Relaxed structures from a DFT study of these cases:
- interstitial F in TiSi2 (Cmcm)
- a neutral Si vacancy in TiSi2 (Cmcm); the lowest of the inequivalent Si sites
- F trapped at a vacancy of Si in TiSi2 (Cmcm); the lowest of the inequivalent Si sites
- a neutral Ti vacancy in TiSi2 (Cmcm)
- F trapped at a vacancy of Ti in TiSi2 (Cmcm)
- F migration by the interstitial mechanism in TiSi2 (Cmcm)

They can include metastable forms, forms that only their symmetry keeps from distorting, and reference structures, such as a clean host or a free molecule. Many lattices were held, and may come from another functional. Learned potentials proposed many of the starting structures, and made any amorphous part.

A perfect crystal (TiSi2), loosely relaxed in r2SCAN+rVV10 with the lattice free:
{"group": "Cmcm", "cell": {"a": 3.524, "b": 13.505, "c": 3.562}, "sites": [["Si", "4c", 0, 0.0584, 0.25], ["Si", "4c", 0, 0.2503, 0.75], ["Ti", "4c", 0, 0.3969, 0.25]]}

A perfect crystal (Si), loosely relaxed in r2SCAN+rVV10 with the lattice free:
{"group": "Fd-3m", "origin": 2, "cell": {"a": 5.431}, "sites": [["Si", "8b", 0.125, 0.125, 0.625]]}

A supercell (1 F, 80 Si and 40 Ti atoms), relaxed in r2SCAN:
121
Lattice="-8.8213 6.7651 -7.1319 -8.8213 6.7651 7.1319 8.8213 6.7651 -7.1319" pbc="T T T"
Si -1.79 12.765 -11.586
Si -1.774 10.143 -9.801
Si 1.764 10.145 -9.801
Si -5.288 10.153 -9.808
Ti -3.527 12.135 -9.81
Ti 0.003 12.135 -9.822
Si -5.274 14.307 -9.825
Si -1.762 14.328 -9.805
Ti -7.057 14.873 -8.1
Si -5.251 16.87 -8.054
Ti -5.282 8.199 -8.03
Ti -1.765 8.177 -8.02
Ti 1.764 8.164 -8.013
Ti 5.294 8.176 -8.019
Si -7.057 10.17 -8.028
Si -3.528 10.166 -8.021
Si 0.003 10.159 -8.022
Si 3.525 10.158 -8.021
Si -5.29 12.722 -8.033
Si -1.756 12.739 -8.03
Ti -3.516 14.906 -8.03
Si -7.057 7.58 -6.24
Si -3.509 7.574 -6.24
Si -0.001 7.552 -6.24
Si 3.529 7.552 -6.24
Si 7.039 7.572 -6.24
Si -8.825 10.16 -6.24
Si -5.289 10.16 -6.24
Si -1.758 10.16 -6.24
Si 1.764 10.153 -6.24
Ti -7.057 12.127 -6.24
Ti -3.52 12.136 -6.24
Ti 0.005 12.146 -6.24
Si -8.823 14.277 -6.24
Si -5.291 14.282 -6.24
Si -1.764 14.31 -6.24
Si -7.081 16.377 -6.24
F -7.053 18.072 -6.239
Ti -8.969 18.95 -6.241
Si -3.502 6.002 -4.453
Si -0.002 5.969 -4.466
Si 3.53 5.968 -4.466
Ti -8.832 8.198 -4.451
Ti -5.282 8.199 -4.451
Ti -1.765 8.177 -4.461
Ti 1.764 8.164 -4.468
Ti 5.294 8.176 -4.462
Si -10.587 10.166 -4.459
Si -7.057 10.169 -4.452
Si -3.528 10.166 -4.46
Si 0.003 10.158 -4.459
Si 3.525 10.158 -4.459
Si -1.757 12.739 -4.45
Ti -10.599 14.907 -4.45
Ti -3.516 14.907 -4.45
Si -7.057 6.14 -4.4
Si -8.824 12.72 -4.447
Si -5.29 12.722 -4.448
Ti -7.056 14.872 -4.38
Si -8.865 16.87 -4.426
Si -5.251 16.87 -4.426
Si -3.521 3.377 -2.67
Si -0.006 3.387 -2.676
Ti -5.296 5.37 -2.69
Ti -1.767 5.37 -2.678
Ti 1.764 5.367 -2.687
Si -0.019 7.542 -2.693
Si -3.531 7.564 -2.672
Si -12.343 10.142 -2.678
Si -1.774 10.143 -2.679
Si 1.764 10.145 -2.68
Si -8.827 10.152 -2.672
Si -5.288 10.153 -2.672
Ti -14.117 12.135 -2.658
Ti -10.588 12.135 -2.671
Ti -7.057 12.132 -2.662
Ti -3.527 12.135 -2.67
Ti 0.002 12.135 -2.659
Si -12.352 14.329 -2.677
Si -8.84 14.307 -2.656
Si -5.274 14.307 -2.655
Si -1.762 14.328 -2.676
Si -7.057 7.642 -2.641
Ti -0.011 1.433 -0.897
Si -1.765 3.401 -0.889
Si -7.057 5.987 -0.906
Si -3.537 5.973 -0.898
Si -0.003 5.955 -0.902
Ti -1.778 8.141 -0.898
Ti -8.824 8.166 -0.885
Ti -5.29 8.165 -0.885
Si -10.583 10.147 -0.89
Si -3.533 10.147 -0.889
Si -0.044 10.106 -0.923
Si -7.058 10.157 -0.887
Si -8.824 12.734 -0.882
Si -5.291 12.733 -0.882
Si -12.323 12.767 -0.896
Si -1.79 12.765 -0.895
Si -15.879 12.905 -0.949
Si -3.535 3.394 0.892
Ti -5.299 5.381 0.891
Ti -1.774 5.371 0.892
Si -7.057 7.546 0.891
Si -3.529 7.545 0.892
Si -12.36 10.122 0.891
Si -8.821 10.14 0.892
Si -5.296 10.14 0.892
Si -1.759 10.122 0.892
Ti -10.585 12.127 0.892
Ti -7.058 12.132 0.892
Ti -3.531 12.128 0.892
Ti -13.964 12.19 0.891
Si -7.057 5.988 2.689
Si -3.537 5.973 2.681
Ti -8.824 8.166 2.668
Ti -5.29 8.166 2.667
Si -10.583 10.147 2.673
Si -3.533 10.147 2.672
Si -7.058 10.157 2.67
Si -7.057 7.643 4.425

A supercell (1 F, 80 Si and 40 Ti atoms), relaxed in r2SCAN:
121
Lattice="-8.8213 6.7651 -7.1319 -8.8213 6.7651 7.1319 8.8213 6.7651 -7.1319" pbc="T T T"
Si -1.774 12.754 -11.582
Si -5.287 10.131 -9.819
Si -1.775 10.146 -9.788
Si 1.764 10.164 -9.775
Ti -3.522 12.119 -9.817
Ti -0.008 12.151 -9.787
Si -5.27 14.291 -9.829
Si -1.772 14.326 -9.8
Ti -7.057 14.822 -8.193
Si -5.284 12.671 -8.065
Si -5.259 16.965 -8.069
Ti -5.288 8.163 -8.034
Ti -1.758 8.16 -8.023
Ti 1.764 8.163 -8.012
Ti 5.287 8.16 -8.023
Si -7.057 10.141 -8.034
Si -3.529 10.136 -8.023
Si 0.001 10.155 -8.012
Si 3.527 10.155 -8.013
Si -1.769 12.745 -8.023
Ti -3.543 14.93 -8.021
Si -7.057 7.612 -6.255
F -7.056 15.722 -6.324
Ti -8.864 18.947 -6.252
Si -3.518 7.565 -6.243
Si 0.003 7.557 -6.237
Si 3.526 7.557 -6.237
Si 7.046 7.565 -6.243
Si -8.821 10.129 -6.242
Si -5.293 10.128 -6.242
Si -1.76 10.139 -6.237
Si 1.764 10.151 -6.233
Ti -7.057 12.115 -6.243
Ti -3.516 12.103 -6.242
Ti -0.004 12.14 -6.24
Si -8.898 14.122 -6.249
Si -5.216 14.121 -6.249
Si -1.775 14.319 -6.242
Si -7.057 17.382 -6.006
Si -3.519 5.989 -4.45
Si -0.006 5.96 -4.471
Si 3.535 5.96 -4.471
Si -7.057 6.051 -4.453
Ti -8.822 8.161 -4.455
Ti -5.292 8.161 -4.455
Ti -1.764 8.163 -4.463
Ti 1.764 8.167 -4.452
Ti 5.293 8.163 -4.463
Si -10.586 10.138 -4.457
Si -7.057 10.143 -4.454
Si -3.529 10.138 -4.457
Si 0.002 10.157 -4.458
Si 3.526 10.157 -4.458
Si -1.772 12.744 -4.46
Ti -10.57 14.93 -4.467
Ti -3.545 14.93 -4.466
Si -8.827 12.677 -4.428
Si -5.287 12.677 -4.428
Si -8.859 16.944 -4.395
Si -5.256 16.944 -4.395
Ti -7.057 14.884 -4.34
Si -3.518 3.381 -2.656
Si -0.006 3.366 -2.687
Ti 1.764 5.34 -2.699
Ti -5.285 5.386 -2.655
Ti -1.771 5.354 -2.685
Si -0.023 7.526 -2.697
Si -7.057 7.584 -2.652
Si -3.521 7.56 -2.668
Si -8.825 10.135 -2.667
Si -5.29 10.135 -2.667
Si -1.763 10.15 -2.679
Si -12.351 10.15 -2.679
Si 1.764 10.162 -2.652
Ti -10.585 12.124 -2.669
Ti -7.057 12.12 -2.659
Ti -3.529 12.124 -2.668
Ti -14.107 12.156 -2.69
Ti -0.007 12.156 -2.69
Si -12.337 14.328 -2.685
Si -8.83 14.3 -2.666
Si -5.285 14.3 -2.666
Si -1.777 14.328 -2.685
Ti -0.005 1.397 -0.902
Si -1.764 3.371 -0.891
Si -0.009 5.906 -0.933
Si -7.057 5.982 -0.887
Si -3.524 5.98 -0.891
Ti -8.828 8.163 -0.885
Ti -5.287 8.163 -0.885
Ti -1.75 8.165 -0.889
Si -7.057 10.148 -0.887
Si -10.589 10.152 -0.889
Si -3.526 10.152 -0.888
Si -0.033 10.199 -0.937
Si -8.825 12.735 -0.882
Si -5.29 12.735 -0.882
Si -15.879 12.774 -0.901
Si -12.333 12.754 -0.906
Si -1.781 12.754 -0.906
Si -3.534 3.374 0.895
Ti -1.777 5.338 0.89
Ti -5.289 5.375 0.892
Si -7.057 7.559 0.892
Si -3.518 7.554 0.89
Si -12.35 10.149 0.892
Si -8.824 10.144 0.89
Si -5.291 10.144 0.89
Si -1.765 10.149 0.892
Ti -10.581 12.136 0.89
Ti -7.057 12.133 0.893
Ti -3.533 12.136 0.89
Ti -14.072 12.182 0.88
Si -7.057 5.98 2.67
Si -3.522 5.978 2.672
Ti -8.828 8.159 2.666
Ti -5.286 8.159 2.666
Si -10.59 10.15 2.668
Si -7.057 10.143 2.668
Si -3.524 10.149 2.668
Si -7.057 7.572 4.441

A supercell (1 F, 80 Si and 40 Ti atoms), relaxed in r2SCAN:
121
Lattice="-8.8213 6.7651 -7.1319 -8.8213 6.7651 7.1319 8.8213 6.7651 -7.1319" pbc="T T T"
Si -1.77 12.806 -11.589
Si -5.302 10.151 -9.808
Si -1.819 10.185 -9.769
Si 1.805 10.197 -9.768
Ti -3.545 12.156 -9.799
Si -5.302 14.325 -9.8
Si -1.766 14.349 -9.794
Ti 0.005 12.19 -9.737
Ti -5.291 8.163 -8.028
Ti -1.762 8.164 -8.037
Ti 1.762 8.162 -8.038
Ti 5.291 8.163 -8.026
Si -7.055 10.144 -8.024
Si -3.545 10.154 -8.013
Si -0.004 10.154 -8.019
Si 3.533 10.157 -8.021
Si -5.295 12.732 -8.027
Si -1.78 12.755 -8.008
Ti -7.06 14.927 -8.009
Ti -3.53 14.928 -8.021
Si -5.289 16.922 -8.026
Si 0 7.545 -6.255
Si 7.055 7.583 -6.253
Si -8.819 14.161 -6.297
Si -7.016 16.962 -6.278
Ti -8.816 18.955 -6.31
Si -7.052 7.571 -6.248
Si -3.522 7.557 -6.247
Si 3.52 7.559 -6.247
Si -8.822 10.129 -6.246
Si -5.294 10.13 -6.236
Si -1.76 10.14 -6.238
Si 1.761 10.141 -6.238
Ti -7.046 12.098 -6.247
Ti -3.528 12.119 -6.238
Ti 0 12.134 -6.23
Si -5.262 14.291 -6.247
Si -1.768 14.327 -6.232
Si -7.051 6.003 -4.457
Si -3.528 5.986 -4.458
Si -0.002 5.986 -4.457
Si 3.526 5.988 -4.457
Ti -8.82 8.171 -4.458
Ti -5.285 8.161 -4.458
Ti -1.76 8.151 -4.458
Ti 1.759 8.152 -4.458
Ti 5.283 8.162 -4.458
Si -10.589 10.139 -4.457
Si -7.055 10.138 -4.458
Si -3.522 10.136 -4.457
Si 0 10.144 -4.457
Si 3.522 10.14 -4.457
Si -8.818 12.722 -4.458
Si -5.268 12.714 -4.457
Si -1.765 12.745 -4.457
Ti -6.895 14.85 -4.457
Ti -10.716 14.904 -4.457
Ti -3.532 14.935 -4.458
F -8.759 15.77 -4.455
Si -5.322 16.936 -4.457
Si -9.001 17.444 -4.457
Si -3.529 3.386 -2.677
Si -0.003 3.376 -2.679
Ti -5.28 5.391 -2.668
Ti -1.768 5.367 -2.68
Ti 1.765 5.367 -2.681
Si 0 7.545 -2.661
Si -7.052 7.571 -2.667
Si -3.522 7.557 -2.668
Si -12.35 10.134 -2.677
Si -8.822 10.129 -2.669
Si -5.294 10.13 -2.678
Si -1.76 10.139 -2.676
Si 1.761 10.141 -2.677
Ti -14.111 12.124 -2.68
Ti -10.595 12.101 -2.669
Ti -7.046 12.098 -2.668
Ti -3.528 12.119 -2.677
Ti 0 12.134 -2.685
Si -12.37 14.304 -2.674
Si -5.262 14.291 -2.668
Si -1.768 14.327 -2.683
Si -8.819 14.16 -2.617
Ti 0 1.4 -0.904
Si -1.771 3.381 -0.895
Si 0 5.892 -0.924
Si -7.037 5.989 -0.872
Si -3.526 5.972 -0.891
Ti -8.821 8.165 -0.879
Ti -5.291 8.162 -0.887
Ti -1.762 8.163 -0.878
Si -10.593 10.146 -0.889
Si -7.055 10.144 -0.891
Si -3.545 10.153 -0.902
Si -0.004 10.154 -0.896
Si -12.347 12.737 -0.892
Si -8.822 12.657 -0.859
Si -5.295 12.732 -0.888
Si -15.858 12.755 -0.911
Si -1.78 12.755 -0.907
Si -3.529 3.369 0.894
Ti -1.773 5.336 0.886
Ti -5.29 5.359 0.897
Si -3.549 7.539 0.89
Si -7.057 7.564 0.901
Si -8.824 10.141 0.896
Si -12.35 10.151 0.894
Si -5.302 10.151 0.893
Si -1.819 10.185 0.854
Ti -10.59 12.132 0.898
Ti -7.057 12.132 0.898
Ti -14.102 12.156 0.885
Ti -3.545 12.156 0.884
Si -7.056 5.981 2.674
Si -3.54 5.971 2.675
Ti -8.825 8.165 2.674
Ti -5.3 8.169 2.674
Si -10.589 10.157 2.674
Si -7.065 10.157 2.674
Si -3.545 10.178 2.674
Si -7.057 7.564 4.448

A supercell (79 Si and 40 Ti atoms), relaxed in r2SCAN:
119
Lattice="-8.8213 6.7651 -7.1319 -8.8213 6.7651 7.1319 8.8213 6.7651 -7.1319" pbc="T T T"
Si -1.72 12.75 -11.59
Si -5.295 10.138 -9.798
Si -1.765 10.152 -9.807
Si 1.764 10.192 -9.827
Ti -3.53 12.136 -9.813
Ti -0.032 12.14 -9.768
Si -5.297 14.319 -9.807
Si -1.772 14.318 -9.8
Ti -5.307 8.152 -8.005
Ti -1.761 8.164 -8.024
Ti 1.764 8.166 -8.024
Ti 5.289 8.164 -8.024
Si -7.057 10.142 -8.007
Si -3.533 10.149 -8.022
Si 0.002 10.16 -8.029
Si 3.526 10.159 -8.029
Si -5.296 12.746 -8.021
Si -1.774 12.733 -8.019
Ti -7.057 14.931 -8.025
Ti -3.532 14.929 -8.023
Si -5.295 16.925 -8.019
Ti -8.854 18.905 -6.28
Si -3.522 7.553 -6.247
Si 0.003 7.554 -6.241
Si 3.525 7.554 -6.241
Si 7.05 7.553 -6.247
Si -8.814 10.135 -6.235
Si -5.3 10.135 -6.235
Si -1.763 10.147 -6.239
Si 1.764 10.15 -6.244
Ti -7.057 12.147 -6.239
Ti -3.531 12.14 -6.239
Ti 0.003 12.139 -6.24
Si -8.82 14.33 -6.24
Si -5.295 14.33 -6.24
Si -1.759 14.324 -6.249
Si -7.057 16.956 -6.221
Si -7.058 7.272 -6.03
Si -3.574 5.985 -4.458
Si 0.001 5.979 -4.458
Si 3.527 5.979 -4.458
Ti -8.858 8.181 -4.458
Ti -5.257 8.181 -4.458
Ti -1.763 8.163 -4.458
Ti 1.764 8.162 -4.458
Ti 5.29 8.163 -4.458
Si -7.057 10.135 -4.458
Si -10.591 10.156 -4.458
Si -3.524 10.156 -4.458
Si 0.003 10.156 -4.458
Si 3.525 10.156 -4.458
Si -8.82 12.746 -4.458
Si -5.295 12.745 -4.458
Si -1.764 12.752 -4.458
Ti -10.588 14.931 -4.458
Ti -7.057 14.929 -4.458
Ti -3.527 14.931 -4.458
Si -8.799 16.976 -4.458
Si -5.316 16.976 -4.458
Si -7.057 7.274 -2.885
Si -3.529 3.387 -2.675
Si 0.002 3.373 -2.666
Ti -1.764 5.371 -2.681
Ti 1.764 5.366 -2.673
Si -3.522 7.553 -2.669
Si 0.003 7.554 -2.675
Si -12.352 10.147 -2.676
Si -8.814 10.135 -2.681
Si -5.3 10.135 -2.681
Si -1.763 10.147 -2.676
Si 1.764 10.15 -2.671
Ti -14.118 12.139 -2.675
Ti -10.583 12.14 -2.677
Ti -7.057 12.146 -2.677
Ti -3.531 12.14 -2.677
Ti 0.003 12.139 -2.675
Si -12.356 14.324 -2.667
Si -8.82 14.33 -2.676
Si -5.295 14.33 -2.676
Si -1.759 14.324 -2.667
Ti -5.261 5.375 -2.636
Ti 0.014 1.387 -0.874
Si -1.76 3.384 -0.89
Si -7.057 6.01 -0.912
Si -3.52 5.968 -0.888
Si 0.002 5.981 -0.889
Ti -8.808 8.152 -0.91
Ti -5.307 8.152 -0.91
Ti -1.762 8.164 -0.892
Si -10.582 10.149 -0.894
Si -7.057 10.142 -0.909
Si -3.533 10.15 -0.894
Si 0.002 10.159 -0.887
Si -12.341 12.733 -0.897
Si -8.819 12.746 -0.895
Si -5.296 12.746 -0.895
Si -1.774 12.733 -0.896
Si -15.879 12.775 -0.872
Si -3.53 3.382 0.892
Ti -5.297 5.374 0.892
Ti -1.762 5.375 0.893
Si -7.057 7.56 0.885
Si -3.535 7.559 0.883
Si -8.82 10.138 0.882
Si -5.295 10.138 0.882
Si -12.35 10.152 0.892
Si -1.765 10.152 0.892
Ti -14.082 12.14 0.852
Ti -10.585 12.136 0.897
Ti -7.057 12.131 0.889
Ti -3.53 12.136 0.898
Si -7.057 5.989 2.674
Si -3.529 5.987 2.674
Ti -8.819 8.16 2.674
Ti -5.296 8.16 2.674
Si -10.582 10.152 2.674
Si -7.057 10.152 2.674
Si -3.533 10.152 2.674
Si -7.057 7.56 4.463

A supercell (1 F, 79 Si and 40 Ti atoms), relaxed in r2SCAN:
120
Lattice="-8.8213 6.7651 -7.1319 -8.8213 6.7651 7.1319 8.8213 6.7651 -7.1319" pbc="T T T"
Si -1.859 12.705 -11.589
F 0.846 12.812 -11.591
Si -5.297 10.142 -9.808
Si -1.769 10.142 -9.801
Si 1.765 10.176 -9.836
Ti -3.555 12.13 -9.795
Ti -0.032 12.109 -9.81
Si -5.302 14.319 -9.803
Si -1.758 14.306 -9.832
Ti -5.275 8.169 -8.055
Ti -1.76 8.155 -8.025
Ti 1.762 8.165 -8.03
Ti 5.298 8.157 -8.017
Si -7.053 10.151 -8.02
Si -3.53 10.153 -8.021
Si 0.002 10.154 -8.034
Si 3.529 10.156 -8.026
Si -5.303 12.745 -8.017
Si -1.773 12.746 -8.03
Ti -7.059 14.93 -8.018
Ti -3.524 14.922 -8.03
Si -5.293 16.922 -8.022
Si -6.958 7.557 -6.25
Ti 0.001 12.137 -6.258
Si -3.517 7.548 -6.25
Si 7.063 7.541 -6.215
Si 0.001 7.553 -6.242
Si 3.52 7.553 -6.244
Si -8.811 10.131 -6.227
Si -5.289 10.139 -6.242
Si -1.761 10.146 -6.24
Si 1.762 10.151 -6.247
Ti -7.054 12.137 -6.239
Ti -3.527 12.141 -6.242
Si -8.82 14.319 -6.239
Si -5.289 14.33 -6.242
Si -1.757 14.322 -6.248
Si -7.057 16.94 -6.212
Ti -8.854 18.874 -6.238
Si -3.594 5.982 -4.458
Si -0.006 5.981 -4.457
Si 3.512 5.984 -4.457
Ti -8.759 8.157 -4.457
Ti -5.272 8.18 -4.458
Ti -1.771 8.167 -4.458
Ti 1.759 8.166 -4.458
Ti 5.279 8.162 -4.458
Si -10.586 10.138 -4.457
Si -7.046 10.15 -4.458
Si -3.52 10.161 -4.458
Si 0.005 10.16 -4.458
Si 3.522 10.156 -4.458
Si -8.816 12.738 -4.457
Si -5.286 12.746 -4.458
Si -1.756 12.751 -4.458
Ti -10.589 14.911 -4.458
Ti -7.048 14.907 -4.458
Ti -3.526 14.931 -4.458
Si -8.836 16.856 -4.458
Si -5.317 16.979 -4.458
Si -3.531 3.385 -2.67
Si -0.001 3.374 -2.667
Ti -1.767 5.366 -2.68
Ti 1.759 5.368 -2.676
Si -3.517 7.548 -2.666
Si -6.957 7.557 -2.665
Si 0.001 7.553 -2.673
Si -12.349 10.143 -2.677
Si -8.811 10.131 -2.688
Si -5.289 10.139 -2.673
Si -1.761 10.146 -2.675
Si 1.762 10.151 -2.668
Ti -14.116 12.136 -2.673
Ti -10.578 12.128 -2.679
Ti -7.054 12.137 -2.676
Ti -3.527 12.141 -2.673
Ti 0.001 12.137 -2.657
Si -12.342 14.307 -2.679
Si -8.82 14.318 -2.676
Si -5.289 14.33 -2.674
Si -1.757 14.322 -2.668
Ti -5.264 5.382 -2.614
Ti 0.019 1.392 -0.872
Si -1.758 3.38 -0.887
Si -7.054 6 -0.916
Si -3.513 5.964 -0.882
Si 0.003 5.973 -0.891
Ti -8.802 8.157 -0.912
Ti -5.275 8.168 -0.86
Ti -1.76 8.155 -0.89
Si -10.579 10.146 -0.897
Si -7.053 10.151 -0.896
Si -3.53 10.153 -0.894
Si 0.001 10.153 -0.882
Si -12.334 12.729 -0.901
Si -8.818 12.739 -0.893
Si -5.303 12.745 -0.898
Si -1.773 12.746 -0.886
Si -15.876 12.764 -0.867
Ti -14.085 12.146 0.831
Si -3.528 3.377 0.894
Ti -5.294 5.37 0.89
Ti -1.757 5.363 0.896
Si -7.058 7.55 0.896
Si -3.52 7.542 0.896
Si -8.822 10.139 0.883
Si -5.297 10.142 0.893
Si -1.769 10.142 0.885
Si -12.352 10.151 0.887
Ti -10.588 12.131 0.897
Ti -7.062 12.133 0.893
Ti -3.555 12.13 0.88
Si -7.062 5.981 2.674
Si -3.526 5.962 2.675
Ti -8.82 8.158 2.674
Ti -5.294 8.153 2.674
Si -7.062 10.15 2.674
Si -3.535 10.149 2.674
Si -10.586 10.15 2.674
Si -7.058 7.55 4.452

A supercell (1 F, 79 Si and 40 Ti atoms), relaxed in r2SCAN:
120
Lattice="-8.8213 6.7651 -7.1319 -8.8213 6.7651 7.1319 8.8213 6.7651 -7.1319" pbc="T T T"
Si -1.69 12.748 -11.597
Si 1.764 10.037 -9.786
Si -5.288 10.144 -9.801
Si -1.752 10.138 -9.805
Ti -3.498 12.13 -9.814
Ti 0.047 12.082 -9.791
Si -5.287 14.317 -9.808
Si -1.752 14.322 -9.809
Ti 1.764 8.135 -8.007
Ti -5.305 8.161 -8.017
Ti -1.765 8.151 -8.021
Ti 5.294 8.151 -8.021
Si -7.057 10.15 -8.017
Si -3.528 10.148 -8.025
Si -0.002 10.138 -8.019
Si 3.531 10.138 -8.019
Si -5.286 12.737 -8.029
Si -1.755 12.752 -8.027
Ti -7.057 14.919 -8.027
Ti -3.521 14.92 -8.031
Si -5.292 16.914 -8.025
Ti -8.841 18.886 -6.294
Si -0.007 7.548 -6.233
Si 3.536 7.548 -6.233
Si -3.533 7.551 -6.248
Si 7.063 7.551 -6.248
Si -8.819 10.146 -6.244
Si -5.295 10.146 -6.244
Si -1.766 10.142 -6.238
Si 1.764 10.144 -6.239
Ti -7.057 12.149 -6.249
Ti -3.524 12.139 -6.245
Ti -0.001 12.134 -6.247
Si -8.827 14.318 -6.248
Si -5.286 14.318 -6.248
Si -1.761 14.319 -6.24
Si -7.057 16.933 -6.221
Si -7.057 7.39 -6.149
Si -3.602 5.983 -4.465
Si -0.011 5.973 -4.454
Si 3.54 5.973 -4.454
Ti -8.834 8.218 -4.458
Ti -5.279 8.217 -4.459
Ti -1.777 8.16 -4.456
Ti 1.764 8.158 -4.455
Ti 5.306 8.16 -4.456
Si 0 10.148 -4.458
Si 3.529 10.148 -4.458
Si -10.585 10.161 -4.46
Si -7.057 10.173 -4.465
Si -3.528 10.16 -4.46
Si -8.825 12.737 -4.461
Si -5.289 12.737 -4.46
Si -1.761 12.744 -4.458
Ti -10.584 14.92 -4.456
Ti -7.057 14.883 -4.471
Ti -3.529 14.92 -4.456
Si -8.803 16.905 -4.467
Si -5.31 16.904 -4.467
F -7.057 5.769 -3.827
Si -3.541 3.373 -2.673
Si -0.004 3.379 -2.669
Ti -5.339 5.317 -2.659
Ti -1.794 5.365 -2.682
Ti 1.764 5.368 -2.677
Si -3.541 7.557 -2.677
Si -0.005 7.551 -2.676
Si -7.056 7.742 -2.673
Si -12.348 10.143 -2.678
Si -1.766 10.143 -2.678
Si 1.764 10.144 -2.673
Si -8.819 10.165 -2.679
Si -5.294 10.164 -2.679
Ti -14.117 12.132 -2.675
Ti -10.588 12.142 -2.674
Ti -7.057 12.15 -2.667
Ti -3.526 12.142 -2.673
Ti 0.003 12.132 -2.675
Si -12.354 14.317 -2.67
Si -8.822 14.316 -2.671
Si -5.291 14.316 -2.671
Si -1.76 14.317 -2.67
Ti 0.012 1.396 -0.885
Si -1.765 3.383 -0.893
Si -7.057 6.049 -0.883
Si -3.538 5.987 -0.895
Si -0.006 5.972 -0.898
Ti -8.82 8.173 -0.895
Ti -5.294 8.172 -0.893
Ti -1.771 8.154 -0.899
Si -0.001 10.149 -0.893
Si -10.585 10.155 -0.89
Si -7.057 10.166 -0.893
Si -3.529 10.155 -0.89
Si -12.348 12.73 -0.896
Si -8.825 12.738 -0.885
Si -5.288 12.738 -0.885
Si -1.765 12.73 -0.896
Si -15.878 12.762 -0.887
Ti -14.094 12.121 0.838
Si -3.527 3.377 0.894
Ti -5.291 5.369 0.885
Ti -1.769 5.374 0.886
Si -7.057 7.572 0.907
Si -3.531 7.554 0.892
Si -12.353 10.142 0.887
Si -8.822 10.148 0.895
Si -5.292 10.148 0.895
Si -1.761 10.141 0.887
Ti -10.597 12.13 0.901
Ti -7.057 12.136 0.902
Ti -3.517 12.13 0.901
Si -7.057 5.98 2.672
Si -3.531 5.979 2.674
Ti -8.822 8.16 2.677
Ti -5.292 8.16 2.676
Si -10.592 10.149 2.677
Si -3.521 10.149 2.677
Si -7.057 10.153 2.68
Si -7.057 7.557 4.451

A supercell (80 Si and 39 Ti atoms), relaxed in r2SCAN:
119
Lattice="-8.8213 6.7651 -7.1319 -8.8213 6.7651 7.1319 8.8213 6.7651 -7.1319" pbc="T T T"
Si -1.755 12.749 -11.592
Si -5.293 10.14 -9.806
Si -1.762 10.144 -9.806
Si 1.792 10.214 -9.806
Ti -3.524 12.132 -9.806
Ti 0.016 12.136 -9.806
Si -5.293 14.314 -9.806
Si -1.759 14.323 -9.806
Si 3.529 10.253 -8.06
Ti -5.293 8.153 -8.006
Ti -1.77 8.161 -8.019
Ti 1.77 8.181 -8.027
Ti 5.287 8.181 -8.027
Si -7.054 10.15 -8.016
Si -3.531 10.15 -8.016
Si -0.004 10.154 -8.028
Si -5.293 12.746 -8.018
Si -1.754 12.75 -8.02
Ti -7.057 14.925 -8.027
Ti -3.528 14.925 -8.027
Si -5.293 16.908 -8.024
Si -7.065 7.495 -6.205
Si -3.52 7.495 -6.205
Si 0 7.564 -6.243
Si 3.529 7.571 -6.243
Si 7.057 7.564 -6.243
Si -8.824 10.145 -6.239
Si -5.293 10.137 -6.227
Si -1.761 10.145 -6.239
Si 1.768 10.142 -6.234
Ti -7.056 12.142 -6.239
Ti -3.529 12.142 -6.239
Ti 0.007 12.144 -6.244
Si -8.821 14.329 -6.237
Si -5.293 14.337 -6.237
Si -1.764 14.329 -6.237
Si -7.053 16.907 -6.246
Ti -8.815 18.909 -6.235
Si -0.01 5.985 -4.46
Si 3.529 5.981 -4.461
Ti -5.293 8.159 -4.469
Ti 1.764 8.159 -4.453
Ti 5.293 8.159 -4.453
Si 3.529 10.143 -4.456
Si -10.586 10.151 -4.463
Si -7.06 10.15 -4.451
Si -3.525 10.15 -4.451
Si 0 10.151 -4.463
Si -8.824 12.749 -4.457
Si -5.293 12.747 -4.459
Si -1.762 12.749 -4.457
Ti -10.591 14.926 -4.461
Ti -7.051 14.946 -4.453
Ti -3.535 14.946 -4.453
Si -8.826 16.919 -4.452
Si -6.945 5.878 -4.397
Si -3.641 5.878 -4.397
Ti -8.827 8.168 -4.448
Ti -1.758 8.168 -4.448
Si -5.293 17.018 -4.42
Si -3.556 3.449 -2.674
Si -0.002 3.379 -2.674
Ti -1.78 5.371 -2.674
Ti 1.76 5.367 -2.674
Si -7.024 7.474 -2.674
Si -3.562 7.474 -2.674
Si -0.005 7.558 -2.674
Si -12.345 10.146 -2.674
Si -8.819 10.148 -2.674
Si -5.293 10.141 -2.674
Si -1.766 10.148 -2.674
Si 1.76 10.146 -2.674
Ti -14.114 12.129 -2.674
Ti -10.58 12.139 -2.674
Ti -7.056 12.145 -2.674
Ti -3.529 12.145 -2.674
Ti -0.005 12.139 -2.674
Si -12.354 14.331 -2.674
Si -8.819 14.338 -2.674
Si -5.293 14.318 -2.674
Si -1.766 14.338 -2.674
Si -6.945 5.878 -0.951
Si -3.641 5.878 -0.951
Ti 0.005 1.396 -0.887
Si -1.76 3.389 -0.896
Si -0.01 5.984 -0.888
Ti -8.827 8.168 -0.9
Ti -5.293 8.159 -0.879
Ti -1.758 8.168 -0.9
Si -10.586 10.152 -0.885
Si -7.06 10.15 -0.897
Si -3.525 10.15 -0.897
Si 0 10.152 -0.885
Si -8.824 12.749 -0.891
Si -5.293 12.747 -0.889
Si -1.762 12.749 -0.891
Si -15.885 12.751 -0.899
Si -12.344 12.751 -0.899
Si -3.532 3.377 0.898
Ti -5.293 5.365 0.914
Ti -1.771 5.378 0.888
Si -7.065 7.495 0.857
Si -3.52 7.495 0.857
Si -12.354 10.142 0.886
Si -8.824 10.145 0.892
Si -5.293 10.137 0.879
Si -1.761 10.145 0.891
Ti -14.114 12.131 0.869
Ti -10.592 12.144 0.897
Ti -7.056 12.142 0.891
Ti -3.529 12.142 0.891
Si -7.063 5.986 2.683
Si -3.522 5.986 2.683
Ti -8.816 8.161 2.67
Ti -5.293 8.153 2.657
Si -10.581 10.154 2.68
Si -7.054 10.15 2.668
Si -3.531 10.15 2.668
Si -7.053 7.566 4.458
